Relaxed point defects in ThAl4C4 (I4/m)

Each is one defect in a periodic cell, named by the atoms that it adds and removes. Nearby atoms may have rearranged, and its site needn't be the most stable one. Unless it was free, the lattice is the bulk crystal's, which may come from another functional.

Th in place of one C atom (Al32C31Th9, charge +8), loosely relaxed in r2SCAN:
72
Lattice="8.2226 0 -6.6651 0 -8.2226 -6.6651 0 8.2226 -6.6651" pbc="T T T"
Th 8.014 0.063 -16.507
Al 7.185 3.461 -15.173
Al 5.537 -1.25 -14.988
C 6.144 0.634 -14.959
C 7.475 -2.197 -14.947
C 6.123 -4.937 -13.332
Al 6.631 -3.068 -13.33
C 4.804 -1.994 -13.332
Al 2.883 -1.583 -13.33
Th 4.671 1.173 -13.333
Al 7.403 1.904 -13.33
C 6.057 3.329 -13.333
Al 6.613 5.282 -13.331
Al 6.997 -5.606 -11.672
Th 4.05 -4.192 -11.684
Al 1.143 -2.699 -11.684
C 7.474 -2.191 -11.715
Al 5.535 -1.25 -11.675
C 1.978 -0.769 -11.709
C 6.134 0.633 -11.699
C 0.715 2.14 -11.658
C 6.23 -7.553 -11.622
C 7.41 5.715 -11.609
Al 5.603 7.044 -11.641
Al 7.186 3.466 -11.491
Th 4.08 4.344 -11.531
Al 2.311 1.062 -11.334
Th 8.017 0.07 -10.169
Al 1.442 -5.235 -10.055
C 6.057 -4.843 -10.09
Al 6.637 -2.959 -10.148
Al 5.266 -6.721 -9.964
C 3.327 -6.246 -10.023
C 2.095 -3.393 -10.047
C 4.81 -2.011 -10.001
Al 2.904 -1.455 -10.048
Al 5.262 1.5 -10.031
C 3.325 1.977 -9.974
C 2.095 4.83 -9.951
C 4.81 6.215 -9.997
Al 1.442 2.987 -9.942
C 6.055 3.378 -9.909
Al 2.903 6.768 -9.949
Al 6.635 5.263 -9.849
Al 2.31 -7.161 -8.666
Th 4.081 -3.874 -8.455
Al 1.161 -2.754 -8.428
C 7.41 -2.505 -8.387
Al 5.606 -1.179 -8.358
C 6.23 0.67 -8.374
C 0.716 -6.081 -8.338
C 2.023 -0.812 -8.339
Al 2.608 1.068 -8.301
C 0.546 2.202 -8.253
Al 6.997 2.617 -8.327
Th 4.051 4.03 -8.302
Al 1.143 5.524 -8.314
C 1.98 7.453 -8.286
Th 0.026 -8.194 -6.674
Al 1.157 -5.129 -6.664
C 2.086 -3.436 -6.666
C 4.842 -1.999 -6.667
Al 2.976 -1.468 -6.665
Th 0.117 -0.618 -6.676
Al 5.271 1.384 -6.666
C 3.348 1.934 -6.666
Al 1.558 2.944 -6.666
C 2.088 4.808 -6.667
C 0.545 2.204 -5.078
C 2.02 -0.81 -4.993
Al 2.612 1.067 -5.031
Al 1.161 -2.75 -4.905

Th in place of one Al atom (Al31C32Th9, charge +1), loosely relaxed in r2SCAN:
72
Lattice="8.2226 0 -6.6651 0 -8.2226 -6.6651 0 8.2226 -6.6651" pbc="T T T"
Th 8.205 -0.03 -16.663
C 7.541 -2.128 -14.979
Al 5.617 -1.192 -14.979
C 6.139 0.716 -14.971
Al 7.035 2.625 -14.985
C 6.435 -4.947 -13.33
Al 6.738 -2.958 -13.33
C 4.872 -2.087 -13.332
Al 2.969 -1.499 -13.331
Th 8.191 0.099 -13.328
Al 5.216 1.459 -13.33
C 3.281 2.023 -13.331
C 6.114 3.367 -13.33
Al 6.729 5.252 -13.33
Th 8.192 8.009 -13.33
C 7.54 -2.13 -11.682
Al 5.617 -1.193 -11.684
C 2.089 -0.765 -11.677
C 6.139 0.716 -11.69
Al 7.035 2.625 -11.677
C 7.503 6.091 -11.665
C 6.08 -7.524 -11.624
Th 4.095 -4.13 -11.632
Al 1.192 -2.653 -11.644
Al 2.589 1.148 -11.639
Th 4.15 4.151 -11.641
Al 5.598 7.045 -11.634
Al 6.96 -5.727 -11.53
C 0.631 1.898 -11.408
Al 1.472 -5.285 -10.055
C 3.357 -6.17 -9.991
C 6.127 -4.855 -9.962
C 2.07 -3.378 -9.965
Al 6.771 -2.981 -10.013
C 4.88 -2.038 -10.024
Al 3 -1.434 -10.026
Th 8.204 -0.028 -10.003
Al 5.218 1.432 -10.046
C 3.358 2.054 -10.005
C 6.128 3.368 -10.033
C 2.069 4.845 -10.034
Al 6.771 5.242 -9.982
C 4.88 6.185 -9.974
Al 3 6.789 -9.97
Al 5.218 -6.792 -9.949
Al 1.472 2.938 -9.94
C 0.633 -6.323 -8.586
Al 6.962 2.497 -8.465
Al 2.589 -7.075 -8.357
Al 5.598 -1.178 -8.363
C 2.148 -0.66 -8.361
C 6.082 0.699 -8.372
Al 1.191 5.57 -8.354
Th 4.153 -4.071 -8.33
Al 1.274 -2.453 -8.342
C 7.502 -2.131 -8.33
Al 2.644 1.21 -8.33
C 0.721 2.107 -8.28
Th 4.096 4.092 -8.337
C 2.087 7.457 -8.319
Th 1.023 -5.022 -6.662
C 2.258 -3.113 -6.667
C 4.931 -1.954 -6.666
Al 3.07 -1.287 -6.666
Al 5.293 1.442 -6.666
C 3.413 2.075 -6.666
Al 1.484 2.97 -6.665
C 2.062 4.847 -6.667
Al 1.273 -2.45 -4.991
C 2.149 -0.659 -4.971
Al 2.644 1.21 -5.001
C 0.721 2.108 -5.05

Al in place of one Th atom (Al33C32Th7, charge -1), loosely relaxed in r2SCAN:
72
Lattice="8.2226 0 -6.6651 0 -8.2226 -6.6651 0 8.2226 -6.6651" pbc="T T T"
Th 8.217 0 -17.143
C 7.47 -2.119 -14.976
Al 5.594 -1.156 -15.014
C 6.137 0.746 -14.978
Al 7.056 2.635 -15.014
Th 8.22 0.002 -13.696
C 6.173 -4.859 -13.333
Al 6.726 -2.958 -13.317
C 4.825 -2.005 -13.348
Al 2.897 -1.437 -13.314
Al 5.26 1.488 -13.317
C 3.357 2.018 -13.334
C 6.166 3.387 -13.342
Al 6.747 5.294 -13.305
Al 7.057 -5.606 -11.682
Al 1.162 -2.615 -11.69
C 7.472 -2.107 -11.66
Al 5.579 -1.153 -11.685
C 6.148 0.748 -11.669
Al 2.601 1.157 -11.69
Al 7.055 2.664 -11.69
Al 5.597 7.064 -11.685
C 6.095 -7.474 -11.613
C 2.113 -0.751 -11.62
C 0.751 2.151 -11.607
C 7.463 6.075 -11.62
Th 4.114 -4.099 -11.474
Th 4.09 4.1 -11.477
Al 5.252 -6.741 -9.96
C 3.354 -6.219 -9.989
Al 1.492 -5.281 -9.989
C 6.168 -4.83 -9.993
C 2.053 -3.383 -10.002
Al 6.728 -2.925 -9.978
C 4.86 -2.001 -9.998
Al 2.961 -1.48 -9.964
Al 5.306 1.472 -9.976
C 3.393 2 -9.997
Al 1.49 2.963 -9.958
C 6.173 3.358 -9.984
C 2.039 4.859 -9.992
Al 6.719 5.258 -9.96
C 4.82 6.218 -9.994
Al 2.907 6.742 -9.975
Al 1.157 -2.638 -8.352
Al 2.625 1.155 -8.35
Al 2.547 -7.058 -8.31
C 0.73 -6.13 -8.332
C 7.494 -2.071 -8.298
Al 5.61 -1.174 -8.32
C 2.079 -0.746 -8.314
C 6.259 0.684 -8.3
C 0.745 2.118 -8.308
Al 7.08 2.597 -8.312
Al 1.15 5.59 -8.321
C 1.946 7.513 -8.306
Th 4.086 -4.137 -8.147
Th 4.124 4.109 -8.138
Al 8.158 -0.164 -7.602
C 2.037 -3.391 -6.673
C 4.848 -2.025 -6.668
Al 2.95 -1.496 -6.652
C 3.4 2.007 -6.688
Al 1.504 2.959 -6.657
C 2.055 4.856 -6.669
Al 1.431 -5.305 -6.646
Al 5.323 1.435 -6.644
Al 1.151 -2.653 -5.02
C 2.075 -0.739 -5.003
Al 2.664 1.16 -5.024
C 0.746 2.12 -5.008
Th 0.019 0.046 -3.758
